Relaxed structures from a DFT study of the gas-phase oxidative addition Ir(acac)(CO)2 + SiH4 → IrH(SiH3)(acac)(CO)2; acac: acetylacetonate

They can include metastable forms and fragments. Learned potentials proposed many of the starting structures.

A free molecule (7 C, 11 H, 1 Ir, 4 O and 1 Si atoms, singlet), relaxed in ωB97X-D3(BJ):
24
pbc="F F F"
Ir -0.979 0.855 -0.727
C 0.837 -0.836 2.84
H 1.707 -1.477 3.035
H 0.978 0.137 3.335
H -0.064 -1.295 3.275
C 0.609 -0.604 1.367
O -0.424 0.11 1.119
C 1.488 -1.167 0.437
H 2.321 -1.745 0.837
C 1.369 -1.108 -0.972
C 2.377 -1.846 -1.821
H 1.844 -2.5 -2.528
H 2.94 -1.11 -2.417
H 3.08 -2.442 -1.224
O 0.477 -0.489 -1.618
C -1.418 1.734 -2.3
O -1.664 2.301 -3.259
C -2.503 -0.441 -0.741
O -3.418 -1.108 -0.696
H 0.187 1.955 -0.554
Si -2.22 2.484 0.44
H -3.604 2.032 0.772
H -2.378 3.757 -0.321
H -1.542 2.804 1.724
